Relaxed structures: TiN(001) on CeO2(111) (fluorite structure)

The metal film is strained to fit the substrate, and the learned potential PET-MAD placed it. DFT then relaxed the substrate's upper half and the film's two nearest planes, with the rest of the film rigid.

The interface (24 Ce, 48 N, 48 O and 48 Ti atoms), relaxed in r2SCAN+rVV10:
168
Lattice="5.7499 3.3197 0 -7.6665 13.2787 0 0 0 27.832" pbc="T T F"
O -0.001 2.213 5.5
O 3.832 2.213 5.5
O -1.918 5.532 5.5
O 1.915 5.532 5.5
O -3.835 8.852 5.5
O -0.001 8.852 5.5
O -5.751 12.172 5.5
O -1.918 12.172 5.5
Ce 1.915 1.107 6.263
Ce -0.001 4.426 6.263
Ce 3.832 4.426 6.263
Ce -1.918 7.746 6.263
Ce 1.915 7.746 6.263
Ce -3.835 11.066 6.263
Ce -0.001 11.066 6.263
Ce -1.918 14.385 6.263
O 1.915 3.319 7.05
O 5.749 3.319 7.05
O -0.001 6.639 7.05
O 3.832 6.639 7.05
O -1.918 9.959 7.05
O 1.915 9.959 7.05
O -3.834 13.278 7.05
O -0.001 13.278 7.05
O 1.915 1.106 8.576
O -0.001 4.426 8.576
O 3.832 4.426 8.576
O -1.918 7.745 8.576
O 1.915 7.745 8.576
O -3.834 11.065 8.576
O -0.001 11.065 8.576
O -1.918 14.385 8.576
Ce 0 0 9.373
Ce -1.917 3.32 9.373
Ce 1.917 3.32 9.373
Ce -3.833 6.639 9.373
Ce 0 6.639 9.373
Ce -5.75 9.959 9.373
Ce -1.917 9.959 9.373
Ce -3.833 13.279 9.373
O 0.004 2.211 10.219
O 3.831 2.23 10.196
O 1.969 5.542 10.246
O -1.878 5.51 10.251
O -3.892 8.812 10.286
O -0.054 8.911 10.293
O -5.783 12.149 10.269
O -1.854 12.147 10.318
O -3.85 13.332 11.735
O 1.869 3.291 11.77
O 5.68 3.381 11.825
O 0.1 6.668 11.802
O -1.794 3.269 11.946
O -3.751 6.551 11.883
O -2.104 9.905 12.05
O -5.703 10.047 12.104
Ce 0.082 2.208 12.465
Ce -1.774 5.508 12.519
Ce 1.995 5.53 12.519
Ce -3.924 8.675 12.505
Ce -0.027 8.85 12.532
Ce -3.865 15.457 12.451
Ce -1.903 12.17 12.556
Ce -5.799 12.255 12.555
O -0.041 10.943 13.33
O 1.684 1.075 13.723
O 2.223 7.708 13.738
O -2.046 14.707 13.749
O 3.434 3.972 13.799
O 0.348 4.756 13.786
O -1.681 7.379 13.806
O -3.862 12.015 13.897
Ti 1.422 1.042 15.633
Ti 3.171 3.579 15.627
Ti 2.539 7.633 15.556
Ti -2.262 15.044 15.591
Ti 0.76 5.095 15.69
Ti -1.423 6.924 15.657
Ti -4.026 12.508 15.664
N 1.123 3.068 15.884
N 5.173 3.916 15.902
N -1.23 4.725 15.912
N 2.826 5.605 15.872
N -3.384 6.401 15.948
N 0.574 7.216 15.936
N -6.033 12.193 15.889
N -2.053 13 15.942
N -4.246 14.713 15.868
Ti -0.907 2.669 16.045
N -1.595 8.935 15.974
N -3.826 10.493 16.013
N 0.169 11.385 16.006
Ti -3.602 8.471 16.121
Ti 0.391 9.356 16.091
Ti -5.807 10.095 16.087
Ti -1.817 10.944 16.103
N 1.367 1.023 17.998
N -0.887 2.659 18.019
Ti 1.144 3.075 18.02
N 3.124 3.505 17.981
Ti 5.114 3.873 18.012
Ti -1.14 4.763 18.021
N 0.852 5.124 17.984
Ti 2.831 5.566 18.026
N -1.366 6.807 18.025
Ti 0.62 7.19 18.022
N 2.616 7.617 18.042
Ti -6.056 12.255 18.026
N -4.076 12.633 18.014
Ti -4.298 14.707 17.993
N -2.302 15.121 18.008
Ti -3.337 6.347 18.093
N -3.597 8.469 18.089
Ti -1.593 8.836 18.106
N 0.401 9.291 18.073
N -5.834 10.142 18.067
Ti -3.833 10.59 18.109
N -1.835 10.964 18.085
Ti 0.158 11.374 18.108
Ti -2.108 13.083 18.086
Ti 1.356 1.001 20.191
Ti -0.88 2.661 20.191
N 1.116 3.076 20.191
Ti 3.113 3.491 20.191
N 5.109 3.906 20.191
N -1.12 4.736 20.191
Ti 0.877 5.151 20.191
N 2.873 5.566 20.191
N -3.356 6.396 20.191
Ti -1.359 6.81 20.191
N 0.637 7.225 20.191
Ti 2.633 7.64 20.191
Ti -3.596 8.47 20.191
N -1.599 8.885 20.191
Ti 0.397 9.3 20.191
Ti -5.832 10.13 20.191
N -3.835 10.545 20.191
Ti -1.839 10.96 20.191
N 0.158 11.375 20.191
N -6.071 12.205 20.191
Ti -4.075 12.62 20.191
N -2.078 13.035 20.191
N -4.314 14.695 20.191
Ti -2.318 15.11 20.191
N 1.356 1.001 22.304
N -0.88 2.661 22.304
Ti 1.116 3.076 22.304
N 3.113 3.491 22.304
Ti 5.109 3.906 22.304
Ti -1.12 4.736 22.304
N 0.877 5.151 22.304
Ti 2.873 5.566 22.304
Ti -3.356 6.396 22.304
N -1.359 6.81 22.304
Ti 0.637 7.225 22.304
N 2.633 7.64 22.304
N -3.596 8.47 22.304
Ti -1.599 8.885 22.304
N 0.397 9.3 22.304
N -5.832 10.13 22.304
Ti -3.835 10.545 22.304
N -1.839 10.96 22.304
Ti 0.158 11.375 22.304
Ti -6.071 12.205 22.304
N -4.075 12.62 22.304
Ti -2.078 13.035 22.304
Ti -4.314 14.695 22.304
N -2.318 15.11 22.304

The substrate's slab alone (24 Ce and 48 O atoms), relaxed in r2SCAN+rVV10:
72
Lattice="5.7499 3.3197 0 -7.6665 13.2787 0 0 0 27.832" pbc="T T F"
O -0.001 2.213 5.5
O 3.832 2.213 5.5
O -1.918 5.532 5.5
O 1.915 5.532 5.5
O -3.835 8.852 5.5
O -0.001 8.852 5.5
O -5.751 12.172 5.5
O -1.918 12.172 5.5
Ce 1.915 1.107 6.263
Ce -0.001 4.426 6.263
Ce 3.832 4.426 6.263
Ce -1.918 7.746 6.263
Ce 1.915 7.746 6.263
Ce -3.835 11.066 6.263
Ce -0.001 11.066 6.263
Ce -1.918 14.385 6.263
O 1.915 3.319 7.05
O 5.749 3.319 7.05
O -0.001 6.639 7.05
O 3.832 6.639 7.05
O -1.918 9.959 7.05
O 1.915 9.959 7.05
O -3.834 13.278 7.05
O -0.001 13.278 7.05
O 1.915 1.106 8.576
O -0.001 4.426 8.576
O 3.832 4.426 8.576
O -1.918 7.745 8.576
O 1.915 7.745 8.576
O -3.834 11.065 8.576
O -0.001 11.065 8.576
O -1.918 14.385 8.576
Ce 0 0 9.373
Ce -1.917 3.32 9.373
Ce 1.917 3.32 9.373
Ce -3.833 6.639 9.373
Ce 0 6.639 9.373
Ce -5.75 9.959 9.373
Ce -1.917 9.959 9.373
Ce -3.833 13.279 9.373
O -0.001 2.212 10.169
O 3.832 2.212 10.169
O -1.918 5.532 10.169
O 1.916 5.532 10.169
O -3.834 8.852 10.169
O -0.001 8.852 10.169
O -5.751 12.171 10.169
O -1.918 12.171 10.169
O 1.915 3.319 11.693
O 5.748 3.319 11.693
O -0.001 6.639 11.693
O 3.832 6.639 11.693
O -1.918 9.958 11.693
O 1.915 9.958 11.693
O -3.835 13.278 11.693
O -0.001 13.278 11.693
Ce -0.002 2.213 12.481
Ce 3.831 2.213 12.481
Ce -1.918 5.532 12.481
Ce 1.915 5.532 12.481
Ce -3.835 8.852 12.481
Ce -0.002 8.852 12.481
Ce -5.752 12.172 12.481
Ce -1.918 12.172 12.481
O 1.915 1.106 13.244
O -0.001 4.426 13.244
O 3.832 4.425 13.244
O -1.918 7.745 13.244
O 1.915 7.745 13.244
O -3.835 11.065 13.244
O -0.001 11.065 13.244
O -1.918 14.384 13.244

The strained film alone (48 N and 48 Ti atoms), relaxed in r2SCAN+rVV10:
96
Lattice="5.7499 3.3197 0 -7.6665 13.2787 0 0 0 27.832" pbc="T T F"
N 1.076 2.989 15.426
N 5.069 3.818 15.426
N -1.16 4.648 15.426
N 2.833 5.478 15.426
N -3.396 6.308 15.426
N 0.597 7.138 15.426
N -1.639 8.798 15.426
N -3.875 10.458 15.426
N 0.118 11.288 15.426
N -6.111 12.118 15.426
N -2.118 12.948 15.426
N -4.354 14.607 15.426
Ti 1.316 0.914 15.593
Ti -0.92 2.574 15.593
Ti 3.073 3.403 15.593
Ti 0.837 5.063 15.593
Ti -1.399 6.723 15.593
Ti 2.594 7.553 15.593
Ti -3.635 8.383 15.593
Ti 0.358 9.213 15.593
Ti -1.878 10.873 15.593
Ti -4.114 12.533 15.593
Ti -0.121 13.362 15.593
Ti -2.357 15.022 15.593
N 1.316 0.914 17.609
N -0.92 2.574 17.609
Ti 1.076 2.989 17.618
N 3.073 3.404 17.609
Ti 5.069 3.819 17.618
Ti -1.16 4.649 17.618
N 0.837 5.064 17.609
Ti 2.833 5.479 17.618
Ti -3.396 6.309 17.618
N -1.399 6.724 17.609
Ti 0.597 7.139 17.618
N 2.594 7.553 17.609
N -3.635 8.383 17.609
Ti -1.639 8.799 17.618
N 0.358 9.213 17.609
Ti -3.875 10.458 17.618
N -1.878 10.873 17.609
Ti 0.118 11.288 17.618
Ti -6.111 12.118 17.618
N -4.115 12.533 17.609
Ti -2.118 12.948 17.618
N -0.122 13.363 17.609
Ti -4.354 14.608 17.618
N -2.358 15.023 17.609
Ti 1.316 0.913 19.755
Ti -0.92 2.573 19.755
N 1.076 2.988 19.755
Ti 3.073 3.403 19.755
N 5.069 3.818 19.755
N -1.16 4.648 19.755
Ti 0.837 5.063 19.755
N 2.833 5.478 19.755
N -3.396 6.308 19.755
Ti -1.4 6.723 19.755
N 0.597 7.138 19.755
Ti 2.593 7.553 19.755
Ti -3.636 8.383 19.755
N -1.639 8.798 19.755
Ti 0.357 9.212 19.755
N -3.875 10.457 19.755
Ti -1.879 10.872 19.755
N 0.118 11.287 19.755
N -6.111 12.117 19.755
Ti -4.115 12.532 19.755
N -2.118 12.947 19.755
Ti -0.122 13.362 19.755
N -4.354 14.607 19.755
Ti -2.358 15.022 19.755
N 1.316 0.913 21.867
N -0.92 2.573 21.867
Ti 1.076 2.988 21.867
N 3.073 3.403 21.867
Ti 5.069 3.818 21.867
Ti -1.16 4.648 21.867
N 0.837 5.063 21.867
Ti 2.833 5.478 21.867
Ti -3.396 6.308 21.867
N -1.4 6.723 21.867
Ti 0.597 7.138 21.867
N 2.593 7.553 21.867
N -3.636 8.383 21.867
Ti -1.639 8.797 21.867
N 0.357 9.212 21.867
Ti -3.875 10.457 21.867
N -1.879 10.872 21.867
Ti 0.118 11.287 21.867
Ti -6.111 12.117 21.867
N -4.115 12.532 21.867
Ti -2.118 12.947 21.867
N -0.122 13.362 21.867
Ti -4.354 14.607 21.867
N -2.358 15.022 21.867
